Relaxed structures from a DFT study of an adlayer of atomic B on Ir(211)

They can include metastable forms and reference structures, such as a clean host or a free molecule. Learned potentials proposed many of the starting structures, and made any amorphous part.

A slab (B24Ir72), relaxed in rev-vdW-DF2 with the first 36 atoms held:
96
Lattice="10.5678 0 0 -2.1136 10.3543 0 0 0 25" pbc="T T F"
Ir 9.511 0.863 6
Ir 7.397 2.589 6
Ir 5.284 4.314 6
Ir 3.17 6.04 6
Ir 1.057 7.766 6
Ir -1.057 9.492 6
Ir 3.523 0 6.788
Ir 1.409 1.726 6.788
Ir -0.705 3.451 6.788
Ir 7.75 5.177 6.788
Ir 5.636 6.903 6.788
Ir 3.523 8.629 6.788
Ir 5.988 0.863 7.575
Ir 3.875 2.589 7.575
Ir 1.761 4.314 7.575
Ir -0.352 6.04 7.575
Ir 8.102 7.766 7.575
Ir 5.988 9.492 7.575
Ir 0 0 8.363
Ir 8.454 1.726 8.363
Ir 6.341 3.451 8.363
Ir 4.227 5.177 8.363
Ir 2.114 6.903 8.363
Ir 0 8.629 8.363
Ir 2.466 0.863 9.151
Ir 0.352 2.589 9.151
Ir 8.806 4.314 9.151
Ir 6.693 6.04 9.151
Ir 4.579 7.766 9.151
Ir 2.466 9.492 9.151
Ir 7.045 0 9.938
Ir 4.932 1.726 9.938
Ir 2.818 3.451 9.938
Ir 0.705 5.177 9.938
Ir -1.409 6.903 9.938
Ir 7.045 8.629 9.938
Ir 9.498 0.849 10.707
Ir 7.394 2.574 10.69
Ir 5.292 4.33 10.671
Ir 3.159 6.027 10.68
Ir 1.054 7.767 10.676
Ir -1.071 9.481 10.699
Ir -0.689 3.446 11.443
Ir 1.407 1.703 11.466
Ir 7.724 5.188 11.456
Ir 5.638 6.884 11.488
Ir 3.508 8.614 11.5
Ir 1.404 10.335 11.489
Ir -0.356 6.062 12.236
Ir 5.983 0.855 12.28
Ir 3.904 2.604 12.266
Ir 1.767 4.289 12.265
Ir 8.069 7.743 12.295
Ir 5.987 9.489 12.288
Ir 6.345 3.456 13.025
Ir 8.409 1.728 13.144
Ir 4.243 5.168 13.075
Ir 2.177 6.846 13.123
Ir -0.048 8.69 13.193
Ir 8.403 10.32 13.182
Ir 8.786 4.342 13.705
Ir 0.318 2.575 13.786
Ir 4.604 7.71 13.805
Ir 2.524 0.908 13.877
Ir 2.452 9.418 13.857
B 0.44 6.995 14.247
Ir 2.876 3.534 14.712
Ir 7.101 0.006 14.825
Ir 5.047 1.82 14.756
Ir 0.757 5.075 14.8
Ir 9.006 6.801 14.773
B 7.135 2.21 14.948
B 4.925 3.941 14.868
Ir 6.332 5.42 14.879
Ir 7.021 8.606 14.868
B -1.49 9.086 14.896
B 0.886 0.532 15.141
B 2.874 5.71 15.063
B 8.867 2.716 15.15
B 0.11 9.617 15.247
B 9.067 0.261 15.461
B 7.653 3.943 15.532
B 10.146 1.562 15.797
B 3.76 6.982 15.806
B 5.519 7.231 15.787
B 9.371 4.59 15.864
B 4.355 8.57 15.894
B 3.104 9.971 15.876
B 2.806 1.848 16.023
B 1.17 2.206 15.996
B -0.143 3.267 15.996
B 3.84 0.627 16.148
B 2.719 8.265 16.122
B 1.504 9.269 16.117
B 7.236 6.946 16.171
B 8.018 5.517 16.288

A slab (B24Ir72), relaxed in rev-vdW-DF2 with the first 36 atoms held:
96
Lattice="10.5678 0 0 -2.1136 10.3543 0 0 0 25" pbc="T T F"
Ir 9.511 0.863 6
Ir 7.397 2.589 6
Ir 5.284 4.314 6
Ir 3.17 6.04 6
Ir 1.057 7.766 6
Ir -1.057 9.492 6
Ir 3.523 0 6.788
Ir 1.409 1.726 6.788
Ir -0.705 3.451 6.788
Ir 7.75 5.177 6.788
Ir 5.636 6.903 6.788
Ir 3.523 8.629 6.788
Ir 5.988 0.863 7.575
Ir 3.875 2.589 7.575
Ir 1.761 4.314 7.575
Ir -0.352 6.04 7.575
Ir 8.102 7.766 7.575
Ir 5.988 9.492 7.575
Ir 0 0 8.363
Ir 8.454 1.726 8.363
Ir 6.341 3.451 8.363
Ir 4.227 5.177 8.363
Ir 2.114 6.903 8.363
Ir 0 8.629 8.363
Ir 2.466 0.863 9.151
Ir 0.352 2.589 9.151
Ir 8.806 4.314 9.151
Ir 6.693 6.04 9.151
Ir 4.579 7.766 9.151
Ir 2.466 9.492 9.151
Ir 7.045 0 9.938
Ir 4.932 1.726 9.938
Ir 2.818 3.451 9.938
Ir 0.705 5.177 9.938
Ir -1.409 6.903 9.938
Ir 7.045 8.629 9.938
Ir 9.499 0.849 10.708
Ir 7.394 2.575 10.691
Ir 5.292 4.329 10.671
Ir 3.161 6.029 10.676
Ir 1.053 7.768 10.675
Ir -1.07 9.481 10.697
Ir -0.69 3.447 11.443
Ir 1.407 1.702 11.467
Ir 7.724 5.19 11.458
Ir 5.637 6.884 11.487
Ir 3.506 8.614 11.499
Ir 1.403 10.338 11.491
Ir -0.358 6.063 12.237
Ir 5.983 0.856 12.28
Ir 3.903 2.603 12.267
Ir 1.771 4.295 12.261
Ir 8.067 7.747 12.294
Ir 5.98 9.484 12.285
Ir 6.348 3.455 13.028
Ir 4.242 5.167 13.074
Ir 2.175 6.848 13.115
Ir 8.416 1.725 13.166
Ir -0.053 8.699 13.193
Ir 8.391 10.329 13.206
Ir 8.785 4.34 13.709
Ir 0.33 2.594 13.777
Ir 4.596 7.705 13.802
Ir 2.518 0.908 13.887
Ir 2.447 9.416 13.859
B 0.439 7.002 14.239
Ir 2.878 3.538 14.71
Ir 7.085 0 14.787
Ir 5.044 1.822 14.761
Ir 0.767 5.085 14.796
Ir 9.01 6.796 14.78
Ir 7.018 8.59 14.838
B 7.126 2.213 14.95
B 4.926 3.943 14.872
Ir 6.331 5.42 14.885
B -1.488 9.07 14.906
B 2.882 5.718 15.055
B 9.144 0.336 15.197
B 0.876 0.53 15.161
B 8.872 2.713 15.169
B 0.106 9.619 15.256
B 7.657 3.944 15.538
B 10.171 1.602 15.775
B 3.768 6.986 15.807
B 5.524 7.242 15.791
B 9.372 4.604 15.862
B 4.358 8.579 15.895
B 3.106 9.969 15.877
B 2.819 1.851 16.021
B 1.189 2.236 15.997
B -0.124 3.296 15.999
B 2.723 8.265 16.128
B 1.505 9.267 16.117
B 3.845 0.626 16.155
B 7.234 6.952 16.169
B 8.015 5.522 16.292

A slab (B26Ir72), relaxed in rev-vdW-DF2 with the first 36 atoms held:
98
Lattice="10.5678 0 0 -2.1136 10.3543 0 0 0 25" pbc="T T F"
Ir 9.511 0.863 6
Ir 7.397 2.589 6
Ir 5.284 4.314 6
Ir 3.17 6.04 6
Ir 1.057 7.766 6
Ir -1.057 9.492 6
Ir 3.523 0 6.788
Ir 1.409 1.726 6.788
Ir -0.705 3.451 6.788
Ir 7.75 5.177 6.788
Ir 5.636 6.903 6.788
Ir 3.523 8.629 6.788
Ir 5.988 0.863 7.575
Ir 3.875 2.589 7.575
Ir 1.761 4.314 7.575
Ir -0.352 6.04 7.575
Ir 8.102 7.766 7.575
Ir 5.988 9.492 7.575
Ir 0 0 8.363
Ir 8.454 1.726 8.363
Ir 6.341 3.451 8.363
Ir 4.227 5.177 8.363
Ir 2.114 6.903 8.363
Ir 0 8.629 8.363
Ir 2.466 0.863 9.151
Ir 0.352 2.589 9.151
Ir 8.806 4.314 9.151
Ir 6.693 6.04 9.151
Ir 4.579 7.766 9.151
Ir 2.466 9.492 9.151
Ir 7.045 0 9.938
Ir 4.932 1.726 9.938
Ir 2.818 3.451 9.938
Ir 0.705 5.177 9.938
Ir -1.409 6.903 9.938
Ir 7.045 8.629 9.938
Ir 9.498 0.862 10.691
Ir 7.387 2.578 10.704
Ir 5.294 4.324 10.675
Ir 3.161 6.034 10.691
Ir 1.066 7.767 10.672
Ir -1.07 9.489 10.68
Ir 1.412 1.727 11.474
Ir -0.69 3.448 11.453
Ir 7.72 5.182 11.472
Ir 5.634 6.889 11.501
Ir 3.526 8.614 11.517
Ir 1.41 10.346 11.477
Ir -0.362 6.05 12.238
Ir 5.986 0.852 12.275
Ir 3.894 2.583 12.259
Ir 1.761 4.302 12.261
Ir 8.076 7.753 12.282
Ir 6.002 9.501 12.293
Ir 4.201 5.154 13.044
Ir -0.008 8.646 13.015
Ir -2.093 10.337 13.034
Ir 8.413 1.737 13.153
Ir 6.327 3.462 13.16
Ir 2.129 6.841 13.188
Ir 8.793 4.357 13.728
Ir 2.479 0.872 13.832
Ir 0.327 2.55 13.806
Ir 2.429 9.422 13.848
Ir 4.631 7.694 13.917
B 0.408 7.056 14.376
Ir 7.038 0.005 14.783
Ir 4.95 1.729 14.773
B 4.944 3.825 14.817
Ir 8.873 6.804 14.809
Ir 7.117 8.784 14.757
B 7.041 2.213 14.898
Ir 2.822 3.485 14.927
Ir 0.593 5.053 14.889
Ir 6.063 5.621 15.068
B -1.504 9.523 15.055
B 8.695 2.784 15.19
B 4.014 5.322 15.214
B 3.1 6.922 15.21
B -0.193 8.442 15.221
B 7.426 4.023 15.349
B 0.87 0.899 15.446
B 8.932 0.404 15.453
B 2.397 5.422 15.617
B -0.012 10.113 15.732
B 9.965 1.731 15.79
B 5.631 7.732 15.938
B 1.347 9.091 15.907
B 3.031 9.953 15.871
B 2.448 1.608 16.002
B 1.008 2.541 16.018
B 9.163 4.706 15.959
B 3.666 0.494 16.144
B 2.684 8.24 16.122
B 4.31 8.686 16.086
B -0.392 3.416 16.168
B 7.217 7.128 16.171
B 7.813 5.583 16.321

A slab (B26Ir72), relaxed in rev-vdW-DF2 with the first 36 atoms held:
98
Lattice="10.5678 0 0 -2.1136 10.3543 0 0 0 25" pbc="T T F"
Ir 9.511 0.863 6
Ir 7.397 2.589 6
Ir 5.284 4.314 6
Ir 3.17 6.04 6
Ir 1.057 7.766 6
Ir -1.057 9.492 6
Ir 3.523 0 6.788
Ir 1.409 1.726 6.788
Ir -0.705 3.451 6.788
Ir 7.75 5.177 6.788
Ir 5.636 6.903 6.788
Ir 3.523 8.629 6.788
Ir 5.988 0.863 7.575
Ir 3.875 2.589 7.575
Ir 1.761 4.314 7.575
Ir -0.352 6.04 7.575
Ir 8.102 7.766 7.575
Ir 5.988 9.492 7.575
Ir 0 0 8.363
Ir 8.454 1.726 8.363
Ir 6.341 3.451 8.363
Ir 4.227 5.177 8.363
Ir 2.114 6.903 8.363
Ir 0 8.629 8.363
Ir 2.466 0.863 9.151
Ir 0.352 2.589 9.151
Ir 8.806 4.314 9.151
Ir 6.693 6.04 9.151
Ir 4.579 7.766 9.151
Ir 2.466 9.492 9.151
Ir 7.045 0 9.938
Ir 4.932 1.726 9.938
Ir 2.818 3.451 9.938
Ir 0.705 5.177 9.938
Ir -1.409 6.903 9.938
Ir 7.045 8.629 9.938
Ir 9.504 0.86 10.694
Ir 7.389 2.578 10.688
Ir 5.29 4.318 10.69
Ir 3.151 6.029 10.701
Ir 1.06 7.769 10.68
Ir -1.067 9.478 10.69
Ir 3.531 0.002 11.499
Ir 1.412 1.727 11.473
Ir -0.686 3.446 11.458
Ir 7.746 5.178 11.47
Ir 5.621 6.878 11.511
Ir 3.525 8.599 11.522
Ir 3.852 2.571 12.227
Ir 6.012 0.84 12.25
Ir 1.738 4.316 12.261
Ir -0.362 6.065 12.273
Ir 8.078 7.768 12.267
Ir 5.991 9.49 12.314
Ir 0.009 0.008 13.076
Ir 8.497 1.724 13.072
Ir 6.354 3.369 13.144
Ir 4.17 5.225 13.115
Ir -0.007 8.693 13.051
Ir 2.11 6.883 13.21
Ir 8.84 4.289 13.739
Ir 2.466 0.907 13.839
Ir 0.387 2.603 13.871
Ir 2.45 9.482 13.86
Ir 6.678 5.952 13.997
B 4.52 3.493 14.102
Ir 4.577 7.714 14.101
B 0.348 7.136 14.35
Ir 7.028 0.051 14.74
Ir 7.062 8.72 14.713
Ir 4.937 1.669 14.922
Ir 0.569 5.161 14.931
B 7.139 4.149 14.972
B 6.984 2.288 15.051
Ir 2.745 3.505 15.136
B 9.659 0.372 15.245
Ir 8.939 6.78 15.162
B -1.644 9.617 15.165
B 8.515 1.561 15.329
B 2.873 6.871 15.301
B -0.288 8.519 15.325
B 3.972 5.343 15.45
B 0.737 0.972 15.495
B 5.351 6.223 15.648
B 8.374 3.28 15.749
B -0.057 10.217 15.696
B 2.341 5.364 15.825
B 9.169 4.89 15.87
B 6.923 6.964 15.864
B 1.283 9.185 15.896
B 2.929 9.998 15.927
B 0.88 2.608 16.038
B 2.262 1.611 16.145
B -0.462 3.521 16.083
B 5.585 7.958 16.139
B 2.646 8.307 16.079
B 3.575 0.578 16.201
B 4.274 8.911 16.168

A slab (B26Ir72), relaxed in rev-vdW-DF2 with the first 36 atoms held:
98
Lattice="10.5678 0 0 -2.1136 10.3543 0 0 0 25" pbc="T T F"
Ir 9.511 0.863 6
Ir 7.397 2.589 6
Ir 5.284 4.314 6
Ir 3.17 6.04 6
Ir 1.057 7.766 6
Ir -1.057 9.492 6
Ir 3.523 0 6.788
Ir 1.409 1.726 6.788
Ir -0.705 3.451 6.788
Ir 7.75 5.177 6.788
Ir 5.636 6.903 6.788
Ir 3.523 8.629 6.788
Ir 5.988 0.863 7.575
Ir 3.875 2.589 7.575
Ir 1.761 4.314 7.575
Ir -0.352 6.04 7.575
Ir 8.102 7.766 7.575
Ir 5.988 9.492 7.575
Ir 0 0 8.363
Ir 8.454 1.726 8.363
Ir 6.341 3.451 8.363
Ir 4.227 5.177 8.363
Ir 2.114 6.903 8.363
Ir 0 8.629 8.363
Ir 2.466 0.863 9.151
Ir 0.352 2.589 9.151
Ir 8.806 4.314 9.151
Ir 6.693 6.04 9.151
Ir 4.579 7.766 9.151
Ir 2.466 9.492 9.151
Ir 7.045 0 9.938
Ir 4.932 1.726 9.938
Ir 2.818 3.451 9.938
Ir 0.705 5.177 9.938
Ir -1.409 6.903 9.938
Ir 7.045 8.629 9.938
Ir 9.495 0.859 10.699
Ir 7.389 2.58 10.691
Ir 5.285 4.326 10.688
Ir 3.165 6.033 10.679
Ir 1.054 7.771 10.661
Ir -1.07 9.492 10.688
Ir 1.406 1.713 11.488
Ir -0.69 3.445 11.462
Ir 7.725 5.179 11.481
Ir 5.64 6.891 11.499
Ir 3.515 8.616 11.506
Ir 1.416 10.351 11.48
Ir 1.765 4.308 12.25
Ir -0.365 6.051 12.224
Ir 5.993 0.853 12.272
Ir 3.895 2.584 12.264
Ir 8.079 7.752 12.287
Ir 6.002 9.48 12.283
Ir -0.015 8.647 13.035
Ir 6.348 3.448 13.116
Ir 4.204 5.165 13.099
Ir 2.125 6.874 13.107
Ir 8.451 10.322 13.099
Ir 8.439 1.718 13.18
Ir 2.469 0.855 13.834
Ir 0.382 2.576 13.807
Ir 8.803 4.343 13.769
Ir 4.621 7.727 13.836
Ir 2.439 9.414 13.851
B 0.508 7.169 14.488
Ir 0.726 5.144 14.748
Ir 7.046 0.001 14.777
Ir 4.976 1.739 14.761
B 5.015 3.819 14.816
Ir 8.941 6.821 14.77
B 7.032 2.224 14.931
Ir 2.893 3.545 14.934
B 2.715 5.821 14.885
Ir 7.132 8.808 14.87
Ir 6.256 5.526 14.992
B 9.058 0.614 15.09
B 8.751 2.657 15.175
B -1.501 9.587 15.155
B -0.217 8.472 15.262
B 4.199 5.26 15.447
B 7.63 4.024 15.514
B 0.953 0.939 15.663
B 10.128 1.865 15.826
B 3.87 6.965 15.841
B 5.633 7.493 15.802
B 0.049 10.118 15.775
B 2.599 1.604 15.937
B 9.312 4.81 15.93
B 1.399 8.977 15.868
B 3.098 9.889 15.896
B 1.18 2.636 15.987
B 4.364 8.643 15.974
B 3.764 0.412 16.126
B -0.19 3.569 16.115
B 2.76 8.161 16.149
B 7.297 7.121 16.199
B 7.941 5.636 16.381

A slab (B26Ir72), relaxed in rev-vdW-DF2 with the first 36 atoms held:
98
Lattice="10.5678 0 0 -2.1136 10.3543 0 0 0 25" pbc="T T F"
Ir 9.511 0.863 6
Ir 7.397 2.589 6
Ir 5.284 4.314 6
Ir 3.17 6.04 6
Ir 1.057 7.766 6
Ir -1.057 9.492 6
Ir 3.523 0 6.788
Ir 1.409 1.726 6.788
Ir -0.705 3.451 6.788
Ir 7.75 5.177 6.788
Ir 5.636 6.903 6.788
Ir 3.523 8.629 6.788
Ir 5.988 0.863 7.575
Ir 3.875 2.589 7.575
Ir 1.761 4.314 7.575
Ir -0.352 6.04 7.575
Ir 8.102 7.766 7.575
Ir 5.988 9.492 7.575
Ir 0 0 8.363
Ir 8.454 1.726 8.363
Ir 6.341 3.451 8.363
Ir 4.227 5.177 8.363
Ir 2.114 6.903 8.363
Ir 0 8.629 8.363
Ir 2.466 0.863 9.151
Ir 0.352 2.589 9.151
Ir 8.806 4.314 9.151
Ir 6.693 6.04 9.151
Ir 4.579 7.766 9.151
Ir 2.466 9.492 9.151
Ir 7.045 0 9.938
Ir 4.932 1.726 9.938
Ir 2.818 3.451 9.938
Ir 0.705 5.177 9.938
Ir -1.409 6.903 9.938
Ir 7.045 8.629 9.938
Ir 9.502 0.846 10.699
Ir 7.388 2.588 10.659
Ir 5.284 4.33 10.678
Ir 3.162 6.034 10.674
Ir 1.043 7.767 10.681
Ir -1.062 9.493 10.707
Ir 1.4 1.7 11.504
Ir -0.692 3.445 11.471
Ir 7.735 5.189 11.475
Ir 5.651 6.899 11.497
Ir 3.507 8.621 11.513
Ir 1.405 10.35 11.501
Ir -0.365 6.036 12.24
Ir 6.002 0.865 12.268
Ir 3.888 2.596 12.254
Ir 1.767 4.311 12.253
Ir 8.085 7.744 12.271
Ir 5.983 9.475 12.257
Ir 6.361 3.44 13.023
Ir 8.466 1.753 13.075
Ir 4.225 5.204 13.075
Ir 2.123 6.907 13.12
Ir -0.016 8.638 13.126
Ir 8.395 10.319 13.253
Ir 0.34 2.603 13.819
Ir 8.79 4.297 13.759
Ir 4.61 7.772 13.836
Ir 2.454 0.852 13.88
Ir 2.469 9.46 13.912
Ir 7.06 0.133 14.724
Ir 4.989 1.801 14.673
Ir 0.737 5.139 14.713
B 0.681 7.192 14.664
B 5.072 3.857 14.757
B 2.78 5.817 14.846
Ir 9.024 6.776 14.828
B -1.539 8.947 14.783
B 9.019 0.819 14.898
Ir 2.931 3.583 14.882
Ir 6.42 5.468 14.875
B 7.07 2.321 15.096
Ir 6.967 8.722 15.133
B 4.32 5.309 15.368
B -0.048 8.476 15.385
B 10.365 0.065 15.556
B 7.679 3.852 15.565
B -0.174 1.782 15.774
B 5.623 7.201 15.825
B 2.925 1.616 15.858
B 9.337 4.543 15.877
B 3.916 6.913 15.911
B 4.567 8.608 15.863
B 1.575 8.954 15.946
B 1.27 0.856 16.005
B 1.409 2.571 16.003
B -0.009 3.468 16.033
B 3.356 9.846 16.015
B 0.361 10.135 15.972
B 4.088 0.387 16.158
B 7.351 6.954 16.265
B 2.939 8.159 16.275
B 8.03 5.483 16.363
